Relaxed surfaces of Co2MnSi (Fm-3m)

Miller indices refer to the conventional cell with roughly a = 5.6 Å. A slab's termination, or an adsorbate's site, needn't be the most stable one. Unless it was free, the lattice is the bulk crystal's, which may come from another functional.

A (110) slab (12 Co, 6 Mn and 6 Si atoms, net moment 32.4 μB), relaxed in r2SCAN:
24
Lattice="3.9485 0 0 0 5.584 0 0 0 24.1513" pbc="T T F"
Mn 0 0 7.066
Co 1.974 1.473 7.142
Co 1.974 4.111 7.142
Si 0 2.792 7.233
Si 1.974 0 9.065
Co 0 1.379 9.125
Mn 1.974 2.792 9.13
Co 0 4.205 9.125
Mn 0 0 11.101
Co 1.974 1.389 11.086
Si 0 2.792 11.085
Co 1.974 4.195 11.086
Mn 1.974 2.792 13.05
Si 1.974 0 13.066
Co 0 1.403 13.065
Co 0 4.181 13.065
Mn 0 0 15.022
Co 1.974 1.413 15.026
Co 1.974 4.172 15.026
Si 0 2.792 15.086
Si 1.974 0 16.918
Co 0 1.319 17.009
Co 0 4.265 17.009
Mn 1.974 2.792 17.086

A (331) slab (32 Co, 16 Mn and 16 Si atoms, net moment 88.6 μB), relaxed in r2SCAN:
64
Lattice="3.9485 0 0 0 17.2112 0 0 0 24.5285" pbc="T T F"
Mn 0 0.204 7.162
Co 1.974 15.845 7.492
Co 0 7.169 7.591
Si 1.974 5.816 7.892
Si 0 14.567 7.861
Co 1.974 13.253 8.042
Mn 1.974 3.089 8.245
Co 0 4.579 8.151
Mn 0 11.77 8.312
Co 1.974 10.331 8.714
Co 0 1.844 8.863
Si 1.974 0.511 9.051
Si 0 9.044 9.114
Co 1.974 7.714 9.292
Co 0 16.361 9.395
Mn 1.974 14.976 9.702
Mn 0 6.327 9.772
Co 0 13.591 9.999
Co 1.974 4.944 10.063
Si 1.974 12.219 10.245
Si 0 3.632 10.363
Co 0 10.885 10.624
Co 1.974 2.277 10.674
Mn 0 0.92 11.026
Mn 1.974 9.509 10.951
Co 0 8.157 11.328
Co 1.974 16.779 11.298
Si 1.974 6.776 11.629
Si 0 15.397 11.618
Co 1.974 14.033 11.913
Co 0 5.423 12
Mn 0 12.69 12.227
Mn 1.974 4.068 12.301
Co 1.974 11.335 12.529
Co 0 2.725 12.615
Si 1.974 1.361 12.911
Si 0 9.983 12.9
Co 1.974 8.601 13.2
Co 0 17.191 13.231
Mn 1.974 15.838 13.503
Mn 0 7.249 13.578
Co 1.974 5.873 13.904
Co 0 14.481 13.855
Si 1.974 13.126 14.166
Si 0 4.539 14.284
Co 1.974 3.167 14.53
Co 0 11.814 14.466
Mn 0 1.782 14.827
Mn 1.974 10.431 14.756
Co 1.974 0.397 15.134
Co 0 9.044 15.237
Si 1.974 7.714 15.415
Si 0 16.247 15.477
Co 1.974 14.914 15.666
Co 0 6.427 15.815
Mn 1.974 4.988 16.217
Mn 0 13.67 16.283
Co 1.974 12.179 16.377
Co 0 3.505 16.486
Si 0 10.942 16.636
Si 1.974 2.192 16.667
Co 1.974 9.59 16.938
Co 0 0.914 17.037
Mn 1.974 16.554 17.367

A (111) slab (8 Co, 4 Mn and 4 Si atoms, net moment 20.8 μB), relaxed in r2SCAN with the first 6 atoms held:
16
Lattice="3.9485 0 0 -1.9743 3.4195 0 0 0 26.3698" pbc="T T F"
Co 1.974 1.14 11.17
Si 0 0 11.976
Co 0 2.28 12.782
Mn 1.974 1.14 13.588
Co 0 0 14.394
Si 0 2.28 15.2
Mn 0 0 7.061
Co 0 2.28 8.074
Si 1.974 1.14 8.684
Co 0 0 9.561
Mn 0 2.28 10.389
Co 1.974 1.14 16
Mn 0 0 16.807
Co 0 2.28 17.744
Si 1.974 1.14 18.373
Co 0 0 19.155

A (210) slab (36 Co, 18 Mn and 18 Si atoms, net moment 101.2 μB), relaxed in r2SCAN:
72
Lattice="5.584 0 0 0 12.4863 0 0 0 25.5177" pbc="T T F"
Co 1.299 2.06 7.222
Co 4.285 2.06 7.222
Mn 2.792 6.272 7.669
Mn 0 12.479 7.691
Si 2.792 0.164 7.829
Si 0 6.128 7.93
Co 1.346 4.297 8.343
Co 4.238 4.297 8.343
Co 1.503 10.658 8.375
Co 4.081 10.658 8.375
Mn 0 8.741 8.816
Si 0 2.491 9.101
Mn 2.792 2.49 9.061
Si 2.792 8.761 9.081
Co 1.416 6.875 9.602
Co 4.168 6.875 9.602
Co 1.378 0.614 9.672
Co 4.206 0.614 9.672
Si 2.792 4.971 10.214
Si 0 11.208 10.204
Mn 0 4.987 10.259
Mn 2.792 11.241 10.284
Co 1.399 3.124 10.915
Co 4.185 3.124 10.915
Co 1.371 9.362 10.859
Co 4.213 9.362 10.859
Mn 0 1.245 11.545
Si 2.792 1.235 11.535
Si 0 7.487 11.486
Mn 2.792 7.502 11.501
Co 1.405 5.619 12.111
Co 4.179 5.619 12.111
Co 1.389 11.855 12.148
Co 4.195 11.855 12.148
Si 0 3.746 12.759
Mn 2.792 3.746 12.759
Mn 0 9.989 12.759
Si 2.792 9.989 12.759
Co 1.405 1.873 13.406
Co 4.179 1.873 13.406
Co 1.389 8.123 13.369
Co 4.195 8.123 13.369
Si 0 0.005 14.031
Mn 0 6.247 13.973
Si 2.792 6.257 13.982
Mn 2.792 12.476 14.017
Co 1.399 4.368 14.603
Co 4.185 4.368 14.603
Co 1.371 10.616 14.658
Co 4.213 10.616 14.658
Mn 2.792 8.737 15.234
Mn 0 2.505 15.259
Si 2.792 2.521 15.304
Si 0 8.77 15.314
Co 1.378 6.878 15.846
Co 4.206 6.878 15.846
Co 1.416 0.617 15.915
Co 4.168 0.617 15.915
Si 0 5.001 16.417
Si 2.792 11.217 16.437
Mn 2.792 5.002 16.457
Mn 0 11.237 16.702
Co 1.503 9.32 17.143
Co 4.081 9.32 17.143
Co 1.346 3.195 17.174
Co 4.238 3.195 17.174
Si 0 1.364 17.588
Si 2.792 7.327 17.689
Mn 2.792 1.22 17.848
Mn 0 7.499 17.827
Co 1.299 5.432 18.296
Co 4.285 5.432 18.296
